Relaxed structures from a DFT study of HBr adsorbed on bare Pd(111)

They can include metastable forms and reference structures, such as a clean host or a free molecule. Learned potentials proposed many of the starting structures, and made any amorphous part.

A slab (BrHPd64), relaxed in r2SCAN+rVV10 with the first 32 atoms held:
66
Lattice="11.0037 0 0 -5.5019 9.5295 0 0 0 24" pbc="T T F"
Pd 0 1.589 5
Pd 2.751 1.589 5
Pd 5.503 1.589 5
Pd 8.254 1.589 5
Pd -1.375 3.971 5
Pd 1.375 3.971 5
Pd 4.127 3.971 5
Pd 6.878 3.971 5
Pd -2.751 6.354 5
Pd 0 6.354 5
Pd 2.751 6.354 5
Pd 5.503 6.354 5
Pd -4.127 8.736 5
Pd -1.375 8.736 5
Pd 1.375 8.736 5
Pd 4.127 8.736 5
Pd 1.375 0.794 7.246
Pd 4.127 0.794 7.246
Pd 6.878 0.794 7.246
Pd 9.629 0.794 7.246
Pd 0 3.177 7.246
Pd 2.751 3.177 7.246
Pd 5.503 3.177 7.246
Pd 8.254 3.177 7.246
Pd -1.375 5.559 7.246
Pd 1.375 5.559 7.246
Pd 4.127 5.559 7.246
Pd 6.878 5.559 7.246
Pd -2.751 7.942 7.246
Pd 0 7.942 7.246
Pd 2.751 7.942 7.246
Pd 5.503 7.942 7.246
Pd 0.005 0 9.472
Pd -1.372 2.384 9.473
Pd 1.377 2.384 9.472
Pd 4.127 2.383 9.477
Pd 6.881 2.381 9.473
Pd -2.748 4.763 9.485
Pd 0.001 4.784 9.512
Pd 2.752 4.763 9.476
Pd 5.503 4.764 9.474
Pd -4.122 7.146 9.48
Pd -1.371 7.145 9.499
Pd 1.374 7.143 9.49
Pd 4.129 7.147 9.476
Pd -2.733 9.52 9.505
Pd 0.002 9.528 9.483
Pd 2.742 9.519 9.495
Pd 0.015 1.585 11.735
Pd 2.74 1.613 11.741
Pd 5.51 1.616 11.728
Pd 8.28 1.601 11.729
Pd 1.406 3.945 11.741
Pd 4.134 3.972 11.736
Pd 6.864 3.964 11.732
Pd 2.779 6.337 11.732
Pd 5.499 6.348 11.738
Pd -4.147 8.738 11.741
Pd 4.167 8.734 11.735
Pd 1.462 8.779 11.736
Pd -1.373 3.914 11.755
Pd 0.03 6.306 11.807
Pd -2.795 6.352 11.759
Pd -1.439 8.79 11.757
H -1.444 5.485 12.528
Br 0.056 8.132 13.696

A slab (BrHPd64), relaxed in r2SCAN+rVV10 with the first 32 atoms held:
66
Lattice="11.0037 0 0 -5.5019 9.5295 0 0 0 24" pbc="T T F"
Pd 0 1.589 5
Pd 2.751 1.589 5
Pd 5.503 1.589 5
Pd 8.254 1.589 5
Pd -1.375 3.971 5
Pd 1.375 3.971 5
Pd 4.127 3.971 5
Pd 6.878 3.971 5
Pd -2.751 6.354 5
Pd 0 6.354 5
Pd 2.751 6.354 5
Pd 5.503 6.354 5
Pd -4.127 8.736 5
Pd -1.375 8.736 5
Pd 1.375 8.736 5
Pd 4.127 8.736 5
Pd 1.375 0.794 7.246
Pd 4.127 0.794 7.246
Pd 6.878 0.794 7.246
Pd 9.629 0.794 7.246
Pd 0 3.177 7.246
Pd 2.751 3.177 7.246
Pd 5.503 3.177 7.246
Pd 8.254 3.177 7.246
Pd -1.375 5.559 7.246
Pd 1.375 5.559 7.246
Pd 4.127 5.559 7.246
Pd 6.878 5.559 7.246
Pd -2.751 7.942 7.246
Pd 0 7.942 7.246
Pd 2.751 7.942 7.246
Pd 5.503 7.942 7.246
Pd 0.005 0.004 9.477
Pd 2.762 0 9.489
Pd 8.255 0 9.469
Pd -1.371 2.385 9.484
Pd 1.378 2.384 9.486
Pd 4.129 2.383 9.474
Pd 6.88 2.383 9.473
Pd -2.745 4.767 9.492
Pd 0.007 4.771 9.503
Pd 2.75 4.762 9.481
Pd 5.504 4.764 9.475
Pd -4.119 7.139 9.49
Pd -1.374 7.147 9.487
Pd 1.374 7.139 9.489
Pd 4.128 7.147 9.471
Pd -0.003 9.528 9.488
Pd 2.769 1.596 11.738
Pd 5.518 1.603 11.73
Pd 8.249 1.578 11.73
Pd 4.135 3.969 11.733
Pd 6.87 3.956 11.731
Pd 5.493 6.347 11.735
Pd 2.779 6.351 11.733
Pd -4.139 8.745 11.727
Pd 4.138 8.729 11.73
Pd 1.416 8.75 11.723
Pd 0.012 1.555 11.766
Pd -1.399 3.952 11.762
Pd 1.418 3.968 11.77
Pd -2.789 6.332 11.77
Pd 0.045 6.354 11.771
Pd -1.365 8.783 11.77
H 0.003 3.173 12.552
Br -1.37 7.142 13.736

A slab (BrHPd64), relaxed in r2SCAN+rVV10 with the first 32 atoms held:
66
Lattice="11.0037 0 0 -5.5019 9.5295 0 0 0 24" pbc="T T F"
Pd 0 1.589 5
Pd 2.751 1.589 5
Pd 5.503 1.589 5
Pd 8.254 1.589 5
Pd -1.375 3.971 5
Pd 1.375 3.971 5
Pd 4.127 3.971 5
Pd 6.878 3.971 5
Pd -2.751 6.354 5
Pd 0 6.354 5
Pd 2.751 6.354 5
Pd 5.503 6.354 5
Pd -4.127 8.736 5
Pd -1.375 8.736 5
Pd 1.375 8.736 5
Pd 4.127 8.736 5
Pd 1.375 0.794 7.246
Pd 4.127 0.794 7.246
Pd 6.878 0.794 7.246
Pd 9.629 0.794 7.246
Pd 0 3.177 7.246
Pd 2.751 3.177 7.246
Pd 5.503 3.177 7.246
Pd 8.254 3.177 7.246
Pd -1.375 5.559 7.246
Pd 1.375 5.559 7.246
Pd 4.127 5.559 7.246
Pd 6.878 5.559 7.246
Pd -2.751 7.942 7.246
Pd 0 7.942 7.246
Pd 2.751 7.942 7.246
Pd 5.503 7.942 7.246
Pd 0.001 0 9.474
Pd 8.257 0 9.47
Pd -1.372 2.401 9.513
Pd 1.377 2.38 9.485
Pd 4.128 2.38 9.473
Pd 6.879 2.379 9.473
Pd -2.743 4.757 9.49
Pd 0.002 4.762 9.499
Pd 2.751 4.763 9.48
Pd 5.503 4.763 9.476
Pd -4.11 7.134 9.498
Pd -1.371 7.144 9.485
Pd 1.363 7.136 9.502
Pd 4.128 7.146 9.47
Pd -2.75 9.527 9.477
Pd 0.004 9.527 9.475
Pd 2.778 1.578 11.738
Pd 5.507 1.587 11.731
Pd 8.238 1.561 11.733
Pd 4.138 3.96 11.735
Pd 6.86 3.953 11.73
Pd 5.479 6.35 11.739
Pd -2.824 6.394 11.737
Pd 2.786 6.35 11.734
Pd -4.135 8.75 11.736
Pd 4.133 8.728 11.734
Pd -1.366 8.761 11.731
Pd 1.405 8.754 11.732
Pd 0.018 1.533 11.758
Pd -1.398 3.926 11.81
Pd 1.428 3.963 11.759
Pd 0.074 6.406 11.76
H 0.056 3.11 12.532
Br -1.414 5.75 13.703

A slab (BrHPd64), relaxed in r2SCAN+rVV10 with the first 32 atoms held:
66
Lattice="11.0037 0 0 -5.5019 9.5295 0 0 0 24" pbc="T T F"
Pd 0 1.589 5
Pd 2.751 1.589 5
Pd 5.503 1.589 5
Pd 8.254 1.589 5
Pd -1.375 3.971 5
Pd 1.375 3.971 5
Pd 4.127 3.971 5
Pd 6.878 3.971 5
Pd -2.751 6.354 5
Pd 0 6.354 5
Pd 2.751 6.354 5
Pd 5.503 6.354 5
Pd -4.127 8.736 5
Pd -1.375 8.736 5
Pd 1.375 8.736 5
Pd 4.127 8.736 5
Pd 1.375 0.794 7.246
Pd 4.127 0.794 7.246
Pd 6.878 0.794 7.246
Pd 9.629 0.794 7.246
Pd 0 3.177 7.246
Pd 2.751 3.177 7.246
Pd 5.503 3.177 7.246
Pd 8.254 3.177 7.246
Pd -1.375 5.559 7.246
Pd 1.375 5.559 7.246
Pd 4.127 5.559 7.246
Pd 6.878 5.559 7.246
Pd -2.751 7.942 7.246
Pd 0 7.942 7.246
Pd 2.751 7.942 7.246
Pd 5.503 7.942 7.246
Pd -1.375 2.395 9.496
Pd 1.377 2.379 9.474
Pd 4.129 2.381 9.479
Pd 6.876 2.377 9.478
Pd 0 4.763 9.481
Pd 2.752 4.765 9.477
Pd 5.5 4.763 9.476
Pd 8.251 4.763 9.482
Pd -4.111 7.137 9.502
Pd -1.375 7.147 9.489
Pd 1.363 7.139 9.505
Pd 4.126 7.146 9.471
Pd -2.75 9.526 9.482
Pd 0.002 9.527 9.496
Pd 2.749 9.523 9.477
Pd 5.501 9.525 9.473
Pd 0.016 1.557 11.736
Pd 2.744 1.593 11.733
Pd 8.261 1.56 11.724
Pd -1.375 3.886 11.745
Pd 1.403 3.952 11.732
Pd 4.125 3.963 11.738
Pd 6.855 3.952 11.726
Pd 2.783 6.35 11.741
Pd -2.822 6.386 11.746
Pd 0.073 6.37 11.743
Pd 5.473 6.352 11.736
Pd 4.135 8.727 11.74
Pd -4.142 8.752 11.742
Pd 5.499 1.611 11.776
Pd -1.394 8.748 11.777
Pd 1.42 8.736 11.787
H 5.52 0.002 12.563
Br -1.385 5.547 13.66

A slab (BrHPd64), relaxed in r2SCAN+rVV10 with the first 32 atoms held:
66
Lattice="11.0037 0 0 -5.5019 9.5295 0 0 0 24" pbc="T T F"
Pd 0 1.589 5
Pd 2.751 1.589 5
Pd 5.503 1.589 5
Pd 8.254 1.589 5
Pd -1.375 3.971 5
Pd 1.375 3.971 5
Pd 4.127 3.971 5
Pd 6.878 3.971 5
Pd -2.751 6.354 5
Pd 0 6.354 5
Pd 2.751 6.354 5
Pd 5.503 6.354 5
Pd -4.127 8.736 5
Pd -1.375 8.736 5
Pd 1.375 8.736 5
Pd 4.127 8.736 5
Pd 1.375 0.794 7.246
Pd 4.127 0.794 7.246
Pd 6.878 0.794 7.246
Pd 9.629 0.794 7.246
Pd 0 3.177 7.246
Pd 2.751 3.177 7.246
Pd 5.503 3.177 7.246
Pd 8.254 3.177 7.246
Pd -1.375 5.559 7.246
Pd 1.375 5.559 7.246
Pd 4.127 5.559 7.246
Pd 6.878 5.559 7.246
Pd -2.751 7.942 7.246
Pd 0 7.942 7.246
Pd 2.751 7.942 7.246
Pd 5.503 7.942 7.246
Pd 1.376 2.383 9.473
Pd 4.14 2.372 9.501
Pd 6.875 2.382 9.482
Pd 9.614 2.373 9.496
Pd -2.75 4.766 9.478
Pd 0.002 4.767 9.476
Pd 2.749 4.763 9.471
Pd 5.499 4.765 9.476
Pd -1.375 7.144 9.496
Pd 4.124 7.143 9.477
Pd 6.877 7.144 9.479
Pd 1.373 7.159 9.505
Pd -5.501 9.528 9.474
Pd -2.75 9.528 9.482
Pd -0.002 9.527 9.489
Pd 2.75 9.527 9.481
Pd 0.032 1.585 11.735
Pd 2.724 1.587 11.741
Pd 5.431 1.628 11.746
Pd 8.323 1.625 11.744
Pd -1.351 3.974 11.723
Pd 1.383 3.962 11.74
Pd 4.107 3.99 11.736
Pd 6.876 3.993 11.726
Pd 2.765 6.322 11.741
Pd 5.502 6.352 11.737
Pd -4.139 8.733 11.733
Pd 1.391 8.658 11.743
Pd 4.151 8.715 11.732
Pd -2.778 6.338 11.777
Pd 0.017 6.31 11.787
Pd -1.4 8.739 11.776
H -1.373 7.124 12.563
Br 6.88 0.804 13.658

A slab (BrHPd64), relaxed in r2SCAN+rVV10 with the first 32 atoms held:
66
Lattice="11.0037 0 0 -5.5019 9.5295 0 0 0 24" pbc="T T F"
Pd 0 1.589 5
Pd 2.751 1.589 5
Pd 5.503 1.589 5
Pd 8.254 1.589 5
Pd -1.375 3.971 5
Pd 1.375 3.971 5
Pd 4.127 3.971 5
Pd 6.878 3.971 5
Pd -2.751 6.354 5
Pd 0 6.354 5
Pd 2.751 6.354 5
Pd 5.503 6.354 5
Pd -4.127 8.736 5
Pd -1.375 8.736 5
Pd 1.375 8.736 5
Pd 4.127 8.736 5
Pd 1.375 0.794 7.246
Pd 4.127 0.794 7.246
Pd 6.878 0.794 7.246
Pd 9.629 0.794 7.246
Pd 0 3.177 7.246
Pd 2.751 3.177 7.246
Pd 5.503 3.177 7.246
Pd 8.254 3.177 7.246
Pd -1.375 5.559 7.246
Pd 1.375 5.559 7.246
Pd 4.127 5.559 7.246
Pd 6.878 5.559 7.246
Pd -2.751 7.942 7.246
Pd 0 7.942 7.246
Pd 2.751 7.942 7.246
Pd 5.503 7.942 7.246
Pd 1.387 2.369 9.497
Pd 4.126 2.379 9.484
Pd 6.861 2.37 9.501
Pd 9.625 2.38 9.469
Pd -2.751 4.764 9.47
Pd -0.004 4.764 9.474
Pd 2.748 4.761 9.476
Pd 5.502 4.762 9.475
Pd 1.373 7.143 9.485
Pd 4.124 7.144 9.473
Pd 6.875 7.143 9.474
Pd -1.376 7.165 9.515
Pd -2.747 9.521 9.49
Pd -0.003 9.525 9.499
Pd 2.747 9.526 9.479
Pd 5.499 9.527 9.476
Pd -0.032 1.583 11.738
Pd 2.669 1.628 11.735
Pd 8.279 1.583 11.733
Pd -1.377 3.961 11.733
Pd 1.359 3.984 11.735
Pd 4.128 3.995 11.731
Pd 6.899 3.987 11.731
Pd -2.774 6.323 11.735
Pd 2.771 6.341 11.737
Pd 5.499 6.35 11.731
Pd -4.151 8.716 11.73
Pd 4.131 8.722 11.734
Pd 5.567 1.639 11.758
Pd 0.01 6.296 11.761
Pd -1.406 8.687 11.811
Pd 1.421 8.726 11.759
H 0.05 7.87 12.538
Br 4.077 0.987 13.7

A slab (BrHPd64), relaxed in r2SCAN+rVV10 with the first 32 atoms held:
66
Lattice="11.0037 0 0 -5.5019 9.5295 0 0 0 24" pbc="T T F"
Pd 0 1.589 5
Pd 2.751 1.589 5
Pd 5.503 1.589 5
Pd 8.254 1.589 5
Pd -1.375 3.971 5
Pd 1.375 3.971 5
Pd 4.127 3.971 5
Pd 6.878 3.971 5
Pd -2.751 6.354 5
Pd 0 6.354 5
Pd 2.751 6.354 5
Pd 5.503 6.354 5
Pd -4.127 8.736 5
Pd -1.375 8.736 5
Pd 1.375 8.736 5
Pd 4.127 8.736 5
Pd 1.375 0.794 7.246
Pd 4.127 0.794 7.246
Pd 6.878 0.794 7.246
Pd 9.629 0.794 7.246
Pd 0 3.177 7.246
Pd 2.751 3.177 7.246
Pd 5.503 3.177 7.246
Pd 8.254 3.177 7.246
Pd -1.375 5.559 7.246
Pd 1.375 5.559 7.246
Pd 4.127 5.559 7.246
Pd 6.878 5.559 7.246
Pd -2.751 7.942 7.246
Pd 0 7.942 7.246
Pd 2.751 7.942 7.246
Pd 5.503 7.942 7.246
Pd 0 0.003 9.47
Pd 5.506 0.002 9.485
Pd -1.372 2.387 9.47
Pd 1.376 2.387 9.474
Pd 4.127 2.384 9.476
Pd 6.881 2.385 9.475
Pd -2.75 4.766 9.474
Pd 0.002 4.788 9.513
Pd 2.752 4.767 9.485
Pd 5.503 4.767 9.473
Pd -1.368 7.144 9.49
Pd 1.377 7.149 9.498
Pd 4.125 7.149 9.48
Pd -4.126 7.15 9.476
Pd -2.735 9.521 9.498
Pd 2.738 9.523 9.502
Pd 0.005 1.59 11.734
Pd 2.741 1.611 11.736
Pd 5.51 1.623 11.731
Pd 8.281 1.616 11.731
Pd -1.392 3.952 11.734
Pd 4.152 3.969 11.737
Pd 6.881 3.977 11.731
Pd -2.769 6.344 11.73
Pd 5.512 6.351 11.735
Pd -4.151 8.741 11.739
Pd 4.16 8.741 11.734
Pd -1.451 8.786 11.737
Pd 1.392 3.923 11.758
Pd -0.024 6.317 11.809
Pd 2.802 6.354 11.76
Pd 1.448 8.796 11.761
H 1.429 5.5 12.532
Br -0.04 8.139 13.702

A slab (BrHPd64), relaxed in r2SCAN+rVV10 with the first 32 atoms held:
66
Lattice="11.0037 0 0 -5.5019 9.5295 0 0 0 24" pbc="T T F"
Pd 0 1.589 5
Pd 2.751 1.589 5
Pd 5.503 1.589 5
Pd 8.254 1.589 5
Pd -1.375 3.971 5
Pd 1.375 3.971 5
Pd 4.127 3.971 5
Pd 6.878 3.971 5
Pd -2.751 6.354 5
Pd 0 6.354 5
Pd 2.751 6.354 5
Pd 5.503 6.354 5
Pd -4.127 8.736 5
Pd -1.375 8.736 5
Pd 1.375 8.736 5
Pd 4.127 8.736 5
Pd 1.375 0.794 7.246
Pd 4.127 0.794 7.246
Pd 6.878 0.794 7.246
Pd 9.629 0.794 7.246
Pd 0 3.177 7.246
Pd 2.751 3.177 7.246
Pd 5.503 3.177 7.246
Pd 8.254 3.177 7.246
Pd -1.375 5.559 7.246
Pd 1.375 5.559 7.246
Pd 4.127 5.559 7.246
Pd 6.878 5.559 7.246
Pd -2.751 7.942 7.246
Pd 0 7.942 7.246
Pd 2.751 7.942 7.246
Pd 5.503 7.942 7.246
Pd 0.005 0.002 9.471
Pd 2.754 -0.001 9.473
Pd 5.502 0.003 9.476
Pd 8.256 0.001 9.473
Pd -1.374 2.386 9.477
Pd 1.378 2.4 9.502
Pd 4.128 2.384 9.477
Pd 6.877 2.384 9.472
Pd -2.751 4.767 9.488
Pd 0.001 4.766 9.496
Pd 2.751 4.765 9.484
Pd 5.503 4.768 9.477
Pd -4.12 7.148 9.474
Pd -1.354 7.137 9.514
Pd 1.372 7.148 9.49
Pd 4.115 7.142 9.495
Pd -0.003 1.565 11.73
Pd 2.77 1.564 11.737
Pd 5.511 1.59 11.734
Pd 8.253 1.586 11.727
Pd 4.153 3.957 11.735
Pd 6.864 3.961 11.736
Pd 2.834 6.401 11.735
Pd 5.53 6.361 11.738
Pd -4.118 8.742 11.739
Pd -1.382 8.768 11.741
Pd 1.382 8.764 11.729
Pd 4.154 8.761 11.732
Pd -1.394 3.932 11.757
Pd 1.392 3.888 11.76
Pd -2.797 6.38 11.764
Pd -0.019 6.395 11.802
H -1.469 5.54 12.528
Br 1.568 5.514 13.7

A slab (BrHPd64), relaxed in r2SCAN+rVV10 with the first 32 atoms held:
66
Lattice="11.0037 0 0 -5.5019 9.5295 0 0 0 24" pbc="T T F"
Pd 0 1.589 5
Pd 2.751 1.589 5
Pd 5.503 1.589 5
Pd 8.254 1.589 5
Pd -1.375 3.971 5
Pd 1.375 3.971 5
Pd 4.127 3.971 5
Pd 6.878 3.971 5
Pd -2.751 6.354 5
Pd 0 6.354 5
Pd 2.751 6.354 5
Pd 5.503 6.354 5
Pd -4.127 8.736 5
Pd -1.375 8.736 5
Pd 1.375 8.736 5
Pd 4.127 8.736 5
Pd 1.375 0.794 7.246
Pd 4.127 0.794 7.246
Pd 6.878 0.794 7.246
Pd 9.629 0.794 7.246
Pd 0 3.177 7.246
Pd 2.751 3.177 7.246
Pd 5.503 3.177 7.246
Pd 8.254 3.177 7.246
Pd -1.375 5.559 7.246
Pd 1.375 5.559 7.246
Pd 4.127 5.559 7.246
Pd 6.878 5.559 7.246
Pd -2.751 7.942 7.246
Pd 0 7.942 7.246
Pd 2.751 7.942 7.246
Pd 5.503 7.942 7.246
Pd 8.255 -0.001 9.491
Pd -1.373 2.382 9.47
Pd 1.394 2.372 9.499
Pd 4.13 2.381 9.484
Pd 6.866 2.373 9.499
Pd -2.748 4.763 9.47
Pd 0.002 4.763 9.47
Pd 2.751 4.769 9.482
Pd 5.506 4.764 9.473
Pd -4.123 7.144 9.473
Pd 1.378 7.146 9.491
Pd 4.127 7.147 9.485
Pd -1.373 7.163 9.499
Pd -2.748 9.528 9.484
Pd 0.007 9.526 9.488
Pd 5.498 9.528 9.482
Pd -0.018 1.591 11.736
Pd 2.689 1.624 11.75
Pd 8.286 1.607 11.739
Pd -1.365 3.965 11.735
Pd 1.364 3.986 11.736
Pd 4.138 3.992 11.725
Pd 6.903 3.988 11.732
Pd -2.753 6.322 11.733
Pd 0.001 6.316 11.739
Pd 5.521 6.342 11.732
Pd -4.139 8.715 11.726
Pd 5.574 1.629 11.751
Pd 2.763 6.325 11.767
Pd -1.375 8.653 11.751
Pd 1.372 8.738 11.766
Pd 4.157 8.74 11.767
H 2.755 7.939 12.563
Br 4.128 0.794 13.666

A slab (BrHPd64), relaxed in r2SCAN+rVV10 with the first 32 atoms held:
66
Lattice="11.0037 0 0 -5.5019 9.5295 0 0 0 24" pbc="T T F"
Pd 0 1.589 5
Pd 2.751 1.589 5
Pd 5.503 1.589 5
Pd 8.254 1.589 5
Pd -1.375 3.971 5
Pd 1.375 3.971 5
Pd 4.127 3.971 5
Pd 6.878 3.971 5
Pd -2.751 6.354 5
Pd 0 6.354 5
Pd 2.751 6.354 5
Pd 5.503 6.354 5
Pd -4.127 8.736 5
Pd -1.375 8.736 5
Pd 1.375 8.736 5
Pd 4.127 8.736 5
Pd 1.375 0.794 7.246
Pd 4.127 0.794 7.246
Pd 6.878 0.794 7.246
Pd 9.629 0.794 7.246
Pd 0 3.177 7.246
Pd 2.751 3.177 7.246
Pd 5.503 3.177 7.246
Pd 8.254 3.177 7.246
Pd -1.375 5.559 7.246
Pd 1.375 5.559 7.246
Pd 4.127 5.559 7.246
Pd 6.878 5.559 7.246
Pd -2.751 7.942 7.246
Pd 0 7.942 7.246
Pd 2.751 7.942 7.246
Pd 5.503 7.942 7.246
Pd 0.004 0.001 9.473
Pd 5.507 0.003 9.489
Pd -1.372 2.38 9.472
Pd 1.38 2.378 9.477
Pd 4.127 2.384 9.498
Pd 6.88 2.38 9.479
Pd -2.75 4.763 9.47
Pd 0.004 4.78 9.496
Pd 2.754 4.763 9.481
Pd 5.501 4.763 9.478
Pd -4.128 7.15 9.476
Pd -1.375 7.146 9.481
Pd 1.379 7.148 9.484
Pd 4.128 7.147 9.477
Pd -2.732 9.523 9.507
Pd 2.74 9.521 9.5
Pd 0.006 1.585 11.74
Pd 8.279 1.605 11.735
Pd -1.379 3.941 11.73
Pd 1.379 3.949 11.731
Pd 6.891 3.976 11.724
Pd -2.771 6.336 11.724
Pd 0.005 6.27 11.747
Pd 2.776 6.34 11.734
Pd 5.507 6.351 11.735
Pd -4.148 8.738 11.739
Pd 4.159 8.738 11.735
Pd -1.435 8.757 11.741
Pd 2.718 1.598 11.788
Pd 5.532 1.602 11.778
Pd 4.13 3.999 11.781
Pd 1.452 8.772 11.752
H 4.137 2.384 12.566
Br 0.006 7.938 13.664

A slab (BrHPd64), relaxed in r2SCAN+rVV10 with the first 32 atoms held:
66
Lattice="11.0037 0 0 -5.5019 9.5295 0 0 0 24" pbc="T T F"
Pd 0 1.59 5
Pd 2.75 1.59 5
Pd 5.5 1.59 5
Pd 8.25 1.59 5
Pd -1.38 3.97 5
Pd 1.38 3.97 5
Pd 4.13 3.97 5
Pd 6.88 3.97 5
Pd -2.75 6.35 5
Pd 0 6.35 5
Pd 2.75 6.35 5
Pd 5.5 6.35 5
Pd -4.13 8.74 5
Pd -1.38 8.74 5
Pd 1.38 8.74 5
Pd 4.13 8.74 5
Pd 1.38 0.79 7.25
Pd 4.13 0.79 7.25
Pd 6.88 0.79 7.25
Pd 9.63 0.79 7.25
Pd 0 3.18 7.25
Pd 2.75 3.18 7.25
Pd 5.5 3.18 7.25
Pd 8.25 3.18 7.25
Pd -1.38 5.56 7.25
Pd 1.38 5.56 7.25
Pd 4.13 5.56 7.25
Pd 6.88 5.56 7.25
Pd -2.75 7.94 7.25
Pd 0 7.94 7.25
Pd 2.75 7.94 7.25
Pd 5.5 7.94 7.25
Pd 11.002 -0.001 9.478
Pd 1.375 2.384 9.48
Pd 4.127 2.379 9.476
Pd 6.877 2.396 9.502
Pd 9.627 2.382 9.482
Pd -2.749 4.76 9.494
Pd 0 4.765 9.501
Pd 2.747 4.762 9.486
Pd 5.502 4.761 9.49
Pd -4.125 7.146 9.486
Pd -1.387 7.136 9.51
Pd 1.372 7.144 9.482
Pd 4.141 7.136 9.503
Pd -2.748 9.528 9.48
Pd 0.001 9.525 9.475
Pd 2.749 9.526 9.475
Pd 0.008 1.573 11.732
Pd 2.751 1.583 11.735
Pd 5.493 1.556 11.732
Pd 8.267 1.557 11.738
Pd 4.107 3.951 11.733
Pd -2.697 6.398 11.75
Pd 2.737 6.358 11.734
Pd 1.38 8.731 11.741
Pd -4.122 8.758 11.732
Pd -1.356 8.752 11.74
Pd 4.111 8.753 11.741
Pd -1.374 3.944 11.781
Pd 1.402 3.945 11.791
Pd 6.875 3.882 11.756
Pd 0.023 6.375 11.791
Pd 5.436 6.387 11.755
H 0.025 4.757 12.572
Br 6.874 5.549 13.669

A slab (BrHPd64), relaxed in rev-vdW-DF2 with the first 32 atoms held:
66
Lattice="11.0752 0 0 -5.5376 9.5914 0 0 0 24.156" pbc="T T F"
Pd 0 1.599 5.033
Pd 2.769 1.599 5.033
Pd 5.539 1.599 5.033
Pd 8.308 1.599 5.033
Pd -1.384 3.997 5.033
Pd 1.384 3.997 5.033
Pd 4.154 3.997 5.033
Pd 6.923 3.997 5.033
Pd -2.769 6.395 5.033
Pd 0 6.395 5.033
Pd 2.769 6.395 5.033
Pd 5.539 6.395 5.033
Pd -4.154 8.793 5.033
Pd -1.384 8.793 5.033
Pd 1.384 8.793 5.033
Pd 4.154 8.793 5.033
Pd 1.384 0.799 7.293
Pd 4.154 0.799 7.293
Pd 6.923 0.799 7.293
Pd 9.692 0.799 7.293
Pd 0 3.198 7.293
Pd 2.769 3.198 7.293
Pd 5.539 3.198 7.293
Pd 8.308 3.198 7.293
Pd -1.384 5.595 7.293
Pd 1.384 5.595 7.293
Pd 4.154 5.595 7.293
Pd 6.923 5.595 7.293
Pd -2.769 7.994 7.293
Pd 0 7.994 7.293
Pd 2.769 7.994 7.293
Pd 5.539 7.994 7.293
Pd 2.769 0 9.544
Pd 8.307 0.001 9.549
Pd 11.069 0 9.542
Pd -1.385 2.399 9.531
Pd 4.154 2.398 9.544
Pd -2.768 4.796 9.531
Pd -0.001 4.796 9.531
Pd 2.766 4.802 9.541
Pd 5.539 4.797 9.533
Pd -4.153 7.192 9.533
Pd 1.384 7.194 9.549
Pd 4.151 7.195 9.545
Pd 0.004 9.59 9.548
Pd 1.399 2.39 9.559
Pd 6.908 2.39 9.559
Pd -1.384 7.21 9.559
Pd -0.02 1.603 11.807
Pd 2.708 1.634 11.824
Pd 5.6 1.64 11.825
Pd 8.332 1.619 11.81
Pd -1.379 3.994 11.807
Pd 1.37 4.012 11.807
Pd 4.16 4.021 11.796
Pd 6.941 4.015 11.804
Pd -2.775 6.369 11.804
Pd -0.005 6.363 11.81
Pd 2.774 6.37 11.839
Pd 5.552 6.386 11.804
Pd -1.389 8.718 11.825
Pd -4.171 8.774 11.796
Pd 1.378 8.796 11.834
Pd 4.177 8.801 11.84
H 2.769 7.992 12.648
Br 4.154 0.799 13.757

A slab (BrHPd64), relaxed in vdW-DF2 with the first 32 atoms held:
66
Lattice="11.5682 0 0 -5.7841 10.0183 0 0 0 25.2312" pbc="T T F"
Pd 0 1.671 5.256
Pd 2.892 1.671 5.256
Pd 5.785 1.671 5.256
Pd 8.677 1.671 5.256
Pd -1.446 4.175 5.256
Pd 1.445 4.175 5.256
Pd 4.339 4.175 5.256
Pd 7.231 4.175 5.256
Pd -2.892 6.68 5.256
Pd 0 6.68 5.256
Pd 2.892 6.68 5.256
Pd 5.785 6.68 5.256
Pd -4.339 9.184 5.256
Pd -1.446 9.184 5.256
Pd 1.445 9.184 5.256
Pd 4.339 9.184 5.256
Pd 1.445 0.835 7.618
Pd 4.339 0.835 7.618
Pd 7.231 0.835 7.618
Pd 10.123 0.835 7.618
Pd 0 3.34 7.618
Pd 2.892 3.34 7.618
Pd 5.785 3.34 7.618
Pd 8.677 3.34 7.618
Pd -1.446 5.844 7.618
Pd 1.445 5.844 7.618
Pd 4.339 5.844 7.618
Pd 7.231 5.844 7.618
Pd -2.892 8.349 7.618
Pd 0 8.349 7.618
Pd 2.892 8.349 7.618
Pd 5.785 8.349 7.618
Pd -2.891 5.009 9.949
Pd 2.894 0.001 9.968
Pd 5.784 0.001 9.972
Pd 8.674 0 9.973
Pd 11.562 0.001 9.962
Pd -1.446 2.505 9.951
Pd 1.464 2.495 9.988
Pd 4.339 2.503 9.968
Pd 7.213 2.495 9.986
Pd -0.001 5.01 9.951
Pd 2.888 5.015 9.961
Pd 5.785 5.01 9.953
Pd -4.337 7.513 9.953
Pd -1.446 7.534 9.986
Pd 1.445 7.516 9.973
Pd 4.335 7.516 9.967
Pd -0.028 1.674 12.332
Pd 2.807 1.719 12.348
Pd 8.708 1.696 12.332
Pd -1.438 4.17 12.328
Pd 1.429 4.198 12.331
Pd 4.345 4.208 12.31
Pd 7.258 4.197 12.325
Pd -2.898 6.644 12.325
Pd -0.006 6.639 12.332
Pd 5.804 6.668 12.325
Pd -4.363 9.161 12.31
Pd 5.868 1.725 12.351
Pd 2.902 6.646 12.37
Pd -1.451 9.084 12.352
Pd 1.435 9.19 12.365
Pd 4.372 9.191 12.37
H 2.885 8.353 13.074
Br 4.324 0.844 14.357
